Relaxed structures from a DFT study of these cases:
- the reaction Hf(NO3)4 → HfN4O12* (with its ring open) at a full inhibitor layer of aniline (bound by aniline → C6H6N* + ½ H2; 2.0 per nm²) on bare W(110)
- Hf(NO3)4 adsorbed on a full inhibitor layer of aniline (bound by aniline → C6H6N* + ½ H2; 2.0 per nm²), less one molecule per cell, on bare W(110)
- the reaction Hf(NO3)4 → HfN4O12* (with its ring open) at a full inhibitor layer of aniline (bound by aniline → C6H6N* + ½ H2; 2.0 per nm²), less one molecule per cell, on bare W(110)

They can include metastable forms and reference structures, such as a clean host or a free molecule. Learned potentials proposed many of the starting structures, and made any amorphous part.

A slab (C18H18HfN7O12W84), relaxed in r2SCAN+rVV10 with the first 42 atoms held:
140
Lattice="12.9382 0 0 -5.9863 11.47 0 0 0 25" pbc="T T F"
W 3.862 0.273 6
W 11.586 0.819 6
W 6.373 1.365 6
W 1.159 1.912 6
W 8.883 2.458 6
W 3.669 3.004 6
W -1.545 3.55 6
W 6.179 4.096 6
W 0.965 4.643 6
W 8.69 5.189 6
W 3.476 5.735 6
W -1.738 6.281 6
W 5.986 6.827 6
W 0.772 7.374 6
W 8.497 7.92 6
W 3.283 8.466 6
W -1.931 9.012 6
W 5.793 9.558 6
W 0.579 10.104 6
W -4.635 10.651 6
W 3.09 11.197 6
W 0 0 8.235
W 7.724 0.546 8.235
W 2.51 1.092 8.235
W 10.235 1.639 8.235
W 5.021 2.185 8.235
W -0.193 2.731 8.235
W 7.531 3.277 8.235
W 2.317 3.823 8.235
W 10.042 4.37 8.235
W 4.828 4.916 8.235
W -0.386 5.462 8.235
W 7.338 6.008 8.235
W 2.124 6.554 8.235
W -3.09 7.101 8.235
W 4.635 7.647 8.235
W -0.579 8.193 8.235
W 7.145 8.739 8.235
W 1.931 9.285 8.235
W -3.283 9.832 8.235
W 4.441 10.378 8.235
W -0.772 10.924 8.235
W 6.36 1.356 10.427
W 0.941 4.637 10.449
W -1.716 6.267 10.449
W 0.776 7.383 10.445
W 8.488 7.942 10.447
W 3.845 0.267 10.488
W 11.595 0.821 10.471
W 1.175 1.91 10.492
W 8.849 2.44 10.461
W 3.683 3.018 10.496
W -1.57 3.54 10.471
W 6.182 4.088 10.464
W 8.695 5.206 10.453
W 3.482 5.739 10.484
W 5.972 6.813 10.48
W 3.309 8.495 10.5
W -1.955 8.991 10.472
W 5.796 9.572 10.508
W 0.575 10.127 10.464
W -4.631 10.66 10.468
W 3.095 11.194 10.516
W 7.492 3.273 12.522
W 5.015 2.163 12.648
W -0.427 5.449 12.638
W 7.373 5.987 12.643
W 2.14 6.558 12.579
W -3.098 6.989 12.612
W 7.187 8.714 12.584
W -0.762 10.878 12.559
W 0.067 0.013 12.724
W 2.561 1.057 12.705
W 10.196 1.611 12.65
W -0.174 2.769 12.727
W 2.252 3.917 12.698
W 10.072 4.349 12.707
W 4.651 7.621 12.721
W -0.511 8.166 12.664
W 1.94 9.253 12.657
W 4.964 4.927 12.822
W -3.264 9.847 12.785
W 4.569 10.391 12.777
W 7.618 0.556 12.887
N 3.778 1.795 14.385
N 9.998 2.987 14.389
N -0.532 6.863 14.39
O 4.198 9.017 14.383
C 8.674 7.146 14.546
N 2.778 9.277 14.484
C 11.086 2.104 14.605
C 3.793 3.198 14.634
C 2.613 5.366 14.584
C -1.814 7.44 14.598
C -4.385 8.634 14.593
C 10.693 0.677 14.702
C 3.968 6.008 14.666
O 7.691 0.434 14.752
C 2.535 3.909 14.807
C -2.95 6.56 14.754
C -1.935 8.877 14.84
C 0.492 1.533 14.855
C -0.506 2.579 14.886
H 7.83 6.561 14.942
C 5.785 11.179 14.851
C 0.17 0.154 14.987
H 9.188 2.762 14.967
C 5.049 3.816 14.979
H 7.595 8.997 14.992
C -3.238 9.447 14.978
H 4.194 1.23 15.123
C 5.108 5.219 15.091
H 1.824 5.901 15.121
H 3.986 7.023 15.059
H 0.161 7.13 15.086
H 1.495 1.781 15.164
H -2.815 5.591 15.222
H 9.791 0.487 15.261
H 5.883 3.2 15.299
H -1.083 9.384 15.277
H 5.553 10.233 15.319
H -0.365 3.451 15.515
H 1.831 3.544 15.546
H -5.092 10.979 15.456
H 5.949 5.7 15.566
H -3.352 10.317 15.609
O 2.467 9.579 15.712
O 5.446 0.364 16.451
Hf 1.658 11.301 16.639
O 7.699 2.054 16.771
N -0.927 10.852 17.2
O 9.635 0.209 17.458
O 0.028 10.033 17.462
O -2.048 10.719 17.587
N 7.354 2.132 18.02
O 2.576 10.02 18.301
N 3.666 10.67 18.292
O 7.164 0.984 18.55
O 7.223 3.17 18.593
O 4.625 10.409 18.95

A slab (C18H18HfN7O12W84), relaxed in r2SCAN+rVV10 with the first 42 atoms held:
140
Lattice="12.9382 0 0 -5.9863 11.47 0 0 0 25" pbc="T T F"
W 3.862 0.273 6
W 11.586 0.819 6
W 6.373 1.365 6
W 1.159 1.912 6
W 8.883 2.458 6
W 3.669 3.004 6
W -1.545 3.55 6
W 6.179 4.096 6
W 0.965 4.643 6
W 8.69 5.189 6
W 3.476 5.735 6
W -1.738 6.281 6
W 5.986 6.827 6
W 0.772 7.374 6
W 8.497 7.92 6
W 3.283 8.466 6
W -1.931 9.012 6
W 5.793 9.558 6
W 0.579 10.104 6
W -4.635 10.651 6
W 3.09 11.197 6
W 0 0 8.235
W 7.724 0.546 8.235
W 2.51 1.092 8.235
W 10.235 1.639 8.235
W 5.021 2.185 8.235
W -0.193 2.731 8.235
W 7.531 3.277 8.235
W 2.317 3.823 8.235
W 10.042 4.37 8.235
W 4.828 4.916 8.235
W -0.386 5.462 8.235
W 7.338 6.008 8.235
W 2.124 6.554 8.235
W -3.09 7.101 8.235
W 4.635 7.647 8.235
W -0.579 8.193 8.235
W 7.145 8.739 8.235
W 1.931 9.285 8.235
W -3.283 9.832 8.235
W 4.441 10.378 8.235
W -0.772 10.924 8.235
W 8.861 2.463 10.444
W 6.183 4.085 10.446
W 0.941 4.633 10.445
W -1.711 6.273 10.441
W 8.483 7.95 10.442
W 3.847 0.261 10.505
W 11.587 0.829 10.472
W 6.361 1.329 10.466
W 1.166 1.906 10.495
W 3.682 3.007 10.5
W -1.568 3.543 10.476
W 8.695 5.208 10.455
W 3.474 5.729 10.475
W 5.972 6.812 10.476
W 0.795 7.404 10.467
W 3.307 8.478 10.466
W -1.939 9.013 10.487
W 5.798 9.577 10.489
W 0.585 10.098 10.491
W -4.635 10.668 10.474
W 3.093 11.172 10.486
W 7.496 3.292 12.518
W 4.975 2.214 12.637
W -0.423 5.45 12.631
W 7.377 5.979 12.642
W 2.161 6.574 12.569
W -3.095 7.007 12.589
W 4.694 7.637 12.637
W 7.171 8.715 12.593
W 0.027 0.026 12.736
W 7.689 0.553 12.694
W 2.532 1.069 12.723
W 10.155 1.638 12.685
W -0.191 2.757 12.741
W 2.231 3.907 12.69
W 10.078 4.373 12.713
W -0.531 8.165 12.651
W 4.499 10.359 12.662
W -0.773 10.86 12.699
W 4.97 4.92 12.791
W -3.27 9.872 12.794
W 2.002 9.247 12.905
N 3.744 1.811 14.389
N 9.974 3.066 14.429
N -0.542 6.863 14.369
C 8.658 7.13 14.506
N 7.021 0.205 14.579
C 3.782 3.205 14.645
C 2.635 5.391 14.552
C 4.004 6.024 14.587
C -1.83 7.427 14.586
C -4.422 8.616 14.586
C 10.99 2.125 14.704
C -2.963 6.538 14.716
C 5.536 11.164 14.708
O -0.279 11.353 14.68
C 10.516 0.755 14.774
C 2.54 3.939 14.805
O 1.893 9.107 14.778
C 0.364 1.409 14.9
C -0.561 2.525 14.896
H 9.121 2.848 14.94
C 5.051 3.821 14.947
H 7.816 6.53 14.893
H 4.037 7.074 14.921
C -1.97 8.853 14.857
C 12.9 0.039 14.958
H 4.268 1.223 15.04
C 5.133 5.232 15.038
H 7.559 8.947 15.015
C -3.272 9.423 14.983
H 5.245 10.157 15.022
H 1.865 5.952 15.088
H 0.147 7.11 15.078
H 1.373 1.605 15.244
H -2.83 5.571 15.188
H 9.594 0.575 15.314
H 5.874 3.197 15.285
H -1.144 9.386 15.307
H -5.365 10.809 15.447
H -0.353 3.39 15.52
H 1.82 3.577 15.53
H 5.974 5.71 15.517
H -3.391 10.293 15.618
O 7.631 0.038 15.74
O 4.008 8.732 16.648
Hf 1.943 9.65 16.686
O 1.444 7.485 16.796
O -0.161 9.659 17.229
N 4.543 9.696 17.319
O 5.692 9.72 17.636
O 3.707 10.64 17.581
N -0.11 10.682 18.048
N 1.652 7.351 18.073
O 1.072 11.066 18.283
O -1.099 11.181 18.493
O 1.513 6.314 18.644
O 2.022 8.44 18.626

A slab (C18H18HfN7O12W84), relaxed in r2SCAN+rVV10 with the first 42 atoms held:
140
Lattice="12.9382 0 0 -5.9863 11.47 0 0 0 25" pbc="T T F"
W 3.862 0.273 6
W 11.586 0.819 6
W 6.373 1.365 6
W 1.159 1.912 6
W 8.883 2.458 6
W 3.669 3.004 6
W -1.545 3.55 6
W 6.179 4.096 6
W 0.965 4.643 6
W 8.69 5.189 6
W 3.476 5.735 6
W -1.738 6.281 6
W 5.986 6.827 6
W 0.772 7.374 6
W 8.497 7.92 6
W 3.283 8.466 6
W -1.931 9.012 6
W 5.793 9.558 6
W 0.579 10.104 6
W -4.635 10.651 6
W 3.09 11.197 6
W 0 0 8.235
W 7.724 0.546 8.235
W 2.51 1.092 8.235
W 10.235 1.639 8.235
W 5.021 2.185 8.235
W -0.193 2.731 8.235
W 7.531 3.277 8.235
W 2.317 3.823 8.235
W 10.042 4.37 8.235
W 4.828 4.916 8.235
W -0.386 5.462 8.235
W 7.338 6.008 8.235
W 2.124 6.554 8.235
W -3.09 7.101 8.235
W 4.635 7.647 8.235
W -0.579 8.193 8.235
W 7.145 8.739 8.235
W 1.931 9.285 8.235
W -3.283 9.832 8.235
W 4.441 10.378 8.235
W -0.772 10.924 8.235
W 6.362 1.354 10.428
W 0.939 4.635 10.45
W 8.694 5.209 10.448
W -1.713 6.272 10.45
W 8.49 7.945 10.443
W 3.844 0.263 10.49
W 11.587 0.819 10.483
W 1.17 1.907 10.492
W 8.851 2.442 10.462
W 3.682 3.013 10.493
W -1.572 3.542 10.471
W 6.181 4.086 10.46
W 3.478 5.73 10.473
W 5.973 6.811 10.467
W 0.776 7.386 10.455
W 3.307 8.495 10.493
W -1.949 8.994 10.477
W 5.797 9.575 10.502
W 0.583 10.125 10.48
W -4.634 10.663 10.466
W 3.096 11.199 10.522
W 7.49 3.278 12.52
W 5.008 2.164 12.642
W -0.431 5.462 12.644
W 7.374 5.987 12.632
W 2.148 6.553 12.586
W -3.098 7.003 12.605
W 7.192 8.725 12.564
W -0.766 10.871 12.569
W 0.057 0.033 12.746
W 2.558 1.053 12.701
W 10.192 1.63 12.678
W -0.183 2.77 12.731
W 2.247 3.911 12.694
W 10.069 4.367 12.694
W 4.643 7.575 12.67
W -0.494 8.169 12.679
W 1.987 9.226 12.671
W 4.959 4.915 12.818
W -3.269 9.849 12.799
W 4.581 10.385 12.794
W 7.604 0.576 12.863
O 4.433 8.9 14.313
N 3.772 1.786 14.376
N 9.992 3.065 14.403
N -0.569 6.883 14.401
N 3.104 9.421 14.424
C 8.634 7.149 14.519
C 3.78 3.187 14.63
C 2.581 5.347 14.591
C -1.856 7.456 14.602
C -4.446 8.636 14.589
O 7.575 0.412 14.737
C 11.063 2.176 14.653
C 3.929 5.996 14.679
C -2.988 6.57 14.745
C 10.641 0.781 14.78
C 0.462 1.545 14.841
C 2.517 3.889 14.804
C -0.508 2.625 14.885
H 7.79 6.546 14.898
C -2.004 8.889 14.862
C 5.699 11.246 14.89
C 0.104 0.174 14.997
H 9.164 2.84 14.952
C 5.031 3.812 14.979
H 7.525 8.988 14.977
C -3.305 9.444 14.997
H 4.188 1.208 15.105
H 1.474 1.766 15.145
C 5.076 5.215 15.094
H 1.788 5.873 15.13
H 3.937 7.004 15.08
H 0.108 7.15 15.112
H -2.853 5.601 15.213
H 9.719 0.597 15.315
H 5.866 3.199 15.3
H -1.18 9.423 15.305
H 5.45 10.314 15.375
H -0.331 3.491 15.514
H 1.82 3.516 15.545
H -5.178 10.988 15.482
H 5.915 5.705 15.565
H -3.42 10.33 15.607
O 2.991 9.879 15.655
O 5.353 0.093 16.219
O 0.544 9.046 16.434
Hf 1.502 11.03 16.509
O 7.579 1.781 17.075
N 1.274 8.474 17.358
N 5.004 0.021 17.478
O 1.241 7.284 17.518
O 3.879 0.217 17.834
O 8.998 0.367 17.846
N 8.625 1.612 17.797
O 1.994 9.277 18.002
O -0.014 11.198 18.241
O 9.216 2.489 18.344

A slab (C18H18HfN7O12W84), relaxed in r2SCAN+rVV10 with the first 42 atoms held:
140
Lattice="12.9382 0 0 -5.9863 11.47 0 0 0 25" pbc="T T F"
W 3.862 0.273 6
W 11.586 0.819 6
W 6.373 1.365 6
W 1.159 1.912 6
W 8.883 2.458 6
W 3.669 3.004 6
W -1.545 3.55 6
W 6.179 4.096 6
W 0.965 4.643 6
W 8.69 5.189 6
W 3.476 5.735 6
W -1.738 6.281 6
W 5.986 6.827 6
W 0.772 7.374 6
W 8.497 7.92 6
W 3.283 8.466 6
W -1.931 9.012 6
W 5.793 9.558 6
W 0.579 10.104 6
W -4.635 10.651 6
W 3.09 11.197 6
W 0 0 8.235
W 7.724 0.546 8.235
W 2.51 1.092 8.235
W 10.235 1.639 8.235
W 5.021 2.185 8.235
W -0.193 2.731 8.235
W 7.531 3.277 8.235
W 2.317 3.823 8.235
W 10.042 4.37 8.235
W 4.828 4.916 8.235
W -0.386 5.462 8.235
W 7.338 6.008 8.235
W 2.124 6.554 8.235
W -3.09 7.101 8.235
W 4.635 7.647 8.235
W -0.579 8.193 8.235
W 7.145 8.739 8.235
W 1.931 9.285 8.235
W -3.283 9.832 8.235
W 4.441 10.378 8.235
W -0.772 10.924 8.235
W 8.864 2.483 10.435
W 8.681 5.212 10.44
W -1.725 6.269 10.448
W 8.475 7.949 10.435
W 3.852 0.25 10.507
W 11.603 0.838 10.453
W 6.369 1.335 10.459
W 1.182 1.904 10.496
W 3.691 3.004 10.51
W -1.57 3.542 10.469
W 6.174 4.082 10.455
W 0.953 4.63 10.45
W 3.483 5.723 10.494
W 5.958 6.809 10.472
W 0.775 7.376 10.481
W 3.303 8.463 10.491
W -1.948 8.995 10.499
W 5.798 9.579 10.48
W 0.56 10.08 10.496
W -4.623 10.66 10.475
W 3.091 11.217 10.475
W 7.473 3.288 12.532
W 7.695 0.6 12.619
W -0.471 5.369 12.641
W 7.31 5.985 12.617
W -3.124 6.989 12.564
W 7.175 8.727 12.574
W 0.067 0.008 12.73
W 2.585 1.023 12.713
W 10.164 1.645 12.669
W 5.017 2.173 12.665
W -0.185 2.729 12.727
W 2.239 3.922 12.73
W 10.017 4.342 12.722
W 2.03 6.53 12.69
W 4.634 7.665 12.7
W 2.025 9.327 12.677
W 4.541 10.477 12.679
W -0.697 10.819 12.656
W 4.93 4.957 12.826
W -0.515 8.01 12.791
W -3.228 9.852 12.805
O 3.724 9.113 13.895
N 1.229 8.054 13.971
O 1.085 10.736 14.097
N 3.789 1.796 14.393
N 9.998 2.999 14.434
N -0.755 6.549 14.44
C 8.508 7.114 14.431
C 11.057 2.087 14.647
C 3.773 3.2 14.64
C -1.981 7.21 14.637
C -4.462 8.603 14.565
C 10.627 0.68 14.734
C 2.526 5.34 14.669
C 3.859 6.023 14.707
C -3.173 6.41 14.669
C 2.503 3.872 14.838
H 7.617 6.566 14.796
C 5.681 11.124 14.778
C 0.447 1.444 14.856
C -0.515 2.527 14.886
C -2.01 8.637 14.9
C 0.089 0.066 14.958
H 9.171 2.75 14.972
C 5.011 3.858 14.984
H 7.544 8.997 14.993
C -3.264 9.325 14.979
H 4.186 1.222 15.135
C 5.025 5.262 15.103
H 9.801 5.427 15.13
H -0.062 6.805 15.141
H 3.854 7.052 15.073
H 1.456 1.661 15.175
H 5.413 10.167 15.213
H 9.736 0.508 15.315
H 5.863 3.267 15.304
H 1.753 5.829 15.26
O 1.209 8.345 15.365
H -1.144 9.054 15.385
H -5.196 10.876 15.444
H -0.341 3.392 15.516
H 1.808 3.461 15.561
H 5.859 5.765 15.571
H -3.347 10.185 15.63
O 7.768 0.953 15.995
Hf 1.236 10.231 16.137
O -0.75 11.291 16.202
O 3.371 10.161 16.509
N -1.193 10.6 17.211
N 7.727 1.186 17.27
N 3.34 9.219 17.414
O -0.403 9.639 17.52
O 7.947 2.268 17.732
O 4.338 8.722 17.842
O 2.16 8.903 17.752
O -2.225 10.832 17.761
O 7.423 0.156 17.957

A slab (C12H12HfN6O12W84), relaxed in r2SCAN+rVV10 with the first 42 atoms held:
127
Lattice="12.9382 0 0 -5.9863 11.47 0 0 0 30" pbc="T T F"
W 3.862 0.273 6
W 11.586 0.819 6
W 6.373 1.365 6
W 1.159 1.912 6
W 8.883 2.458 6
W 3.669 3.004 6
W -1.545 3.55 6
W 6.179 4.096 6
W 0.965 4.643 6
W 8.69 5.189 6
W 3.476 5.735 6
W -1.738 6.281 6
W 5.986 6.827 6
W 0.772 7.374 6
W 8.497 7.92 6
W 3.283 8.466 6
W -1.931 9.012 6
W 5.793 9.558 6
W 0.579 10.104 6
W -4.635 10.651 6
W 3.09 11.197 6
W 0 0 8.235
W 7.724 0.546 8.235
W 2.51 1.092 8.235
W 10.235 1.639 8.235
W 5.021 2.185 8.235
W -0.193 2.731 8.235
W 7.531 3.277 8.235
W 2.317 3.823 8.235
W 10.042 4.37 8.235
W 4.828 4.916 8.235
W -0.386 5.462 8.235
W 7.338 6.008 8.235
W 2.124 6.554 8.235
W -3.09 7.101 8.235
W 4.635 7.647 8.235
W -0.579 8.193 8.235
W 7.145 8.739 8.235
W 1.931 9.285 8.235
W -3.283 9.832 8.235
W 4.441 10.378 8.235
W -0.772 10.924 8.235
W 0.942 4.633 10.445
W 3.847 0.29 10.457
W 11.598 0.821 10.478
W 6.367 1.332 10.454
W 1.17 1.908 10.513
W 8.86 2.469 10.45
W 3.677 3.019 10.509
W -1.576 3.536 10.469
W 6.177 4.083 10.457
W 8.686 5.202 10.465
W 3.464 5.724 10.481
W -1.752 6.281 10.469
W 5.966 6.815 10.489
W 0.767 7.387 10.462
W 8.493 7.912 10.467
W 3.297 8.473 10.492
W -1.931 9.013 10.468
W 5.801 9.573 10.493
W 0.586 10.093 10.475
W -4.621 10.657 10.469
W 3.102 11.215 10.473
W 7.48 3.266 12.537
W 5.021 2.18 12.636
W -0.46 5.383 12.561
W 7.375 5.991 12.633
W 2.069 6.557 12.649
W -3.064 7.1 12.64
W 7.2 8.679 12.607
W 2.017 9.317 12.619
W -3.236 9.821 12.611
W 7.711 0.549 12.666
W 2.561 1.053 12.706
W 10.167 1.642 12.677
W 2.213 3.945 12.743
W 10.065 4.377 12.736
W 4.688 7.63 12.656
W -0.56 8.13 12.691
W 4.491 10.369 12.698
W -0.776 10.864 12.665
W -0.19 2.717 12.752
W 4.926 4.9 12.796
W -5.919 11.438 12.75
O 1.126 8.031 13.87
N 3.798 1.879 14.362
N 10.03 3.049 14.428
N -0.195 11.071 14.543
C 3.807 3.283 14.633
C 2.591 5.428 14.646
C 3.959 6.077 14.596
C 10.56 0.704 14.746
C 11.04 2.088 14.669
C 5.573 11.104 14.75
O 1.157 11.444 14.789
C 0.413 1.342 14.926
C -0.509 2.465 14.901
C 2.542 3.967 14.852
H 3.99 7.138 14.905
H 9.208 2.874 14.999
C 5.055 3.918 14.984
C 5.118 5.321 15.042
C 6.953 11.45 14.991
H 4.164 1.277 15.104
H 5.261 10.133 15.141
H 1.833 5.967 15.218
H 9.648 0.53 15.295
H 1.426 1.541 15.257
H 5.895 3.311 15.303
H -5.305 10.72 15.407
H -0.309 3.329 15.527
H 5.98 5.832 15.454
H 1.859 3.562 15.593
O -0.791 11.152 15.746
O 8.217 1.785 16.61
O 2.872 10.44 16.738
Hf 6.891 0.07 16.889
O 2.897 8.26 16.937
N 2.327 9.305 16.997
O 1.074 9.419 17.313
O 5.614 1.778 17.528
N 8.609 1.858 17.858
O 9.397 2.665 18.232
N 4.958 1.076 18.395
O -0.598 11.332 18.478
O 8.058 0.974 18.598
O 4.057 1.504 19.04

A slab (C12H12HfN6O12W84), relaxed in r2SCAN+rVV10 with the first 42 atoms held:
127
Lattice="12.9382 0 0 -5.9863 11.47 0 0 0 30" pbc="T T F"
W 3.862 0.273 6
W 11.586 0.819 6
W 6.373 1.365 6
W 1.159 1.912 6
W 8.883 2.458 6
W 3.669 3.004 6
W -1.545 3.55 6
W 6.179 4.096 6
W 0.965 4.643 6
W 8.69 5.189 6
W 3.476 5.735 6
W -1.738 6.281 6
W 5.986 6.827 6
W 0.772 7.374 6
W 8.497 7.92 6
W 3.283 8.466 6
W -1.931 9.012 6
W 5.793 9.558 6
W 0.579 10.104 6
W -4.635 10.651 6
W 3.09 11.197 6
W 0 0 8.235
W 7.724 0.546 8.235
W 2.51 1.092 8.235
W 10.235 1.639 8.235
W 5.021 2.185 8.235
W -0.193 2.731 8.235
W 7.531 3.277 8.235
W 2.317 3.823 8.235
W 10.042 4.37 8.235
W 4.828 4.916 8.235
W -0.386 5.462 8.235
W 7.338 6.008 8.235
W 2.124 6.554 8.235
W -3.09 7.101 8.235
W 4.635 7.647 8.235
W -0.579 8.193 8.235
W 7.145 8.739 8.235
W 1.931 9.285 8.235
W -3.283 9.832 8.235
W 4.441 10.378 8.235
W -0.772 10.924 8.235
W 6.389 1.361 10.411
W 8.874 2.482 10.441
W 0.793 7.37 10.436
W -1.958 8.998 10.444
W 3.846 0.278 10.503
W 11.591 0.832 10.474
W 1.173 1.909 10.511
W 3.67 3.006 10.526
W -1.568 3.539 10.468
W 6.177 4.084 10.463
W 0.952 4.637 10.457
W 8.697 5.213 10.462
W 3.476 5.724 10.486
W -1.739 6.278 10.462
W 5.981 6.837 10.495
W 8.492 7.923 10.478
W 3.284 8.475 10.497
W 5.789 9.579 10.492
W 0.576 10.079 10.467
W -4.661 10.657 10.506
W 3.09 11.202 10.472
W 7.493 3.256 12.528
W -0.687 10.944 12.527
W 7.701 0.514 12.597
W -0.407 5.411 12.574
W 7.384 5.996 12.597
W 4.656 7.643 12.607
W -0.484 8.085 12.63
W 12.89 0.013 12.719
W 10.158 1.656 12.678
W 5.061 2.136 12.667
W -0.181 2.731 12.743
W 10.1 4.397 12.707
W 2.063 6.571 12.688
W -3.083 7.023 12.702
W 2.009 9.303 12.713
W -3.369 9.859 12.651
W 4.449 10.369 12.69
W 2.23 3.926 12.756
W 4.944 4.883 12.793
W 7.187 8.698 12.82
W 2.606 1.047 12.898
O -1.543 9.538 13.7
N 3.901 1.977 14.414
N 9.946 3.103 14.405
O -3.253 11.034 14.371
O 1.791 8.122 14.459
N 0.388 8.285 14.48
C 3.877 3.388 14.614
C 2.56 5.45 14.647
C 3.902 6.156 14.571
C 10.92 2.137 14.721
C 10.441 0.767 14.806
O -2.726 7.535 14.797
O 7.263 8.487 14.81
C 5.46 11.173 14.762
C 0.302 1.408 14.899
C -0.621 2.523 14.893
H 9.084 2.958 14.922
C 2.572 3.993 14.856
H 3.889 7.218 14.873
C 12.831 0.044 14.955
C 5.091 4.063 15.011
C 5.098 5.465 15.029
H 5.171 10.185 15.129
H 4.228 1.421 15.203
H 1.313 1.602 15.24
H 1.797 5.948 15.243
H 9.505 0.571 15.318
H 5.942 3.483 15.351
H 5.931 6.029 15.432
H -5.395 10.803 15.36
H -0.407 3.396 15.501
H 1.946 3.564 15.634
O -0.057 8.803 15.57
Hf -2.263 9.589 15.618
N -2.53 6.829 15.922
O -2.672 5.642 15.954
N 7.695 8.48 16.02
O -1.095 11.425 16.145
O -4.219 9.29 16.196
O -2.201 7.587 16.864
N -1.029 11.146 17.411
O -1.681 10.076 17.698
O 5.551 0.339 18.201

A slab (C12H12HfN6O12W84), relaxed in r2SCAN+rVV10 with the first 42 atoms held:
127
Lattice="12.9382 0 0 -5.9863 11.47 0 0 0 30" pbc="T T F"
W 3.862 0.273 6
W 11.586 0.819 6
W 6.373 1.365 6
W 1.159 1.912 6
W 8.883 2.458 6
W 3.669 3.004 6
W -1.545 3.55 6
W 6.179 4.096 6
W 0.965 4.643 6
W 8.69 5.189 6
W 3.476 5.735 6
W -1.738 6.281 6
W 5.986 6.827 6
W 0.772 7.374 6
W 8.497 7.92 6
W 3.283 8.466 6
W -1.931 9.012 6
W 5.793 9.558 6
W 0.579 10.104 6
W -4.635 10.651 6
W 3.09 11.197 6
W 0 0 8.235
W 7.724 0.546 8.235
W 2.51 1.092 8.235
W 10.235 1.639 8.235
W 5.021 2.185 8.235
W -0.193 2.731 8.235
W 7.531 3.277 8.235
W 2.317 3.823 8.235
W 10.042 4.37 8.235
W 4.828 4.916 8.235
W -0.386 5.462 8.235
W 7.338 6.008 8.235
W 2.124 6.554 8.235
W -3.09 7.101 8.235
W 4.635 7.647 8.235
W -0.579 8.193 8.235
W 7.145 8.739 8.235
W 1.931 9.285 8.235
W -3.283 9.832 8.235
W 4.441 10.378 8.235
W -0.772 10.924 8.235
W 6.379 1.347 10.441
W 8.87 2.478 10.439
W 0.94 4.634 10.444
W 3.864 0.283 10.486
W 11.596 0.822 10.479
W 1.171 1.905 10.508
W 3.681 3.013 10.508
W -1.568 3.539 10.473
W 6.182 4.082 10.462
W 8.692 5.205 10.464
W 3.466 5.73 10.48
W -1.748 6.277 10.465
W 5.967 6.815 10.488
W 0.772 7.388 10.453
W 8.491 7.918 10.471
W 3.294 8.477 10.485
W -1.932 9.01 10.468
W 5.797 9.572 10.5
W 0.582 10.093 10.465
W -4.624 10.66 10.472
W 3.097 11.203 10.478
W 7.504 3.263 12.525
W 7.684 0.521 12.601
W -0.432 5.45 12.575
W 7.383 6.004 12.635
W 2.087 6.586 12.618
W -3.079 7.103 12.642
W -0.574 8.167 12.625
W 7.179 8.694 12.613
W 1.948 9.284 12.633
W -3.249 9.83 12.616
W -0.74 10.868 12.604
W 2.566 1.048 12.721
W 10.164 1.657 12.657
W 5.035 2.146 12.681
W -0.181 2.738 12.749
W 2.223 3.924 12.724
W 10.085 4.4 12.725
W 4.67 7.635 12.669
W 4.457 10.38 12.717
W 4.954 4.885 12.777
W -5.942 11.446 12.765
N 3.78 1.84 14.405
N 9.98 3.064 14.413
C 2.675 5.434 14.578
C 4.054 6.051 14.561
C 10.485 0.712 14.735
C 10.969 2.092 14.678
C 3.818 3.249 14.652
C 5.502 11.113 14.742
C 2.57 3.976 14.829
C -0.576 2.465 14.902
H 9.127 2.883 14.937
H 4.099 7.114 14.872
C 0.344 1.346 14.952
C 5.088 3.86 14.957
C 5.196 5.266 15.008
C 6.883 11.455 15.001
H 4.168 1.262 15.146
H 1.909 6.015 15.106
H 5.193 10.135 15.122
H 9.556 0.528 15.259
H 1.35 1.548 15.298
H 5.922 3.234 15.258
H 6.073 5.745 15.425
H -5.387 10.722 15.431
H -0.378 3.338 15.515
H 1.865 3.612 15.569
O 2.126 10.652 16.406
O 2.564 8.495 16.487
O 7.846 1.869 16.583
O 7.69 4.028 16.986
N 2.407 9.547 17.031
N 7.821 2.906 17.38
O 10.261 0.727 17.721
O 5.976 0.224 18.115
Hf 8.148 0.417 18.207
O 2.513 9.731 18.311
O 7.954 2.568 18.618
N 10.652 0.678 18.965
O 11.785 0.791 19.303
N 5.837 0.104 19.407
O 9.66 0.488 19.774
O 6.981 0.153 20.015
O -1.194 11.436 19.953
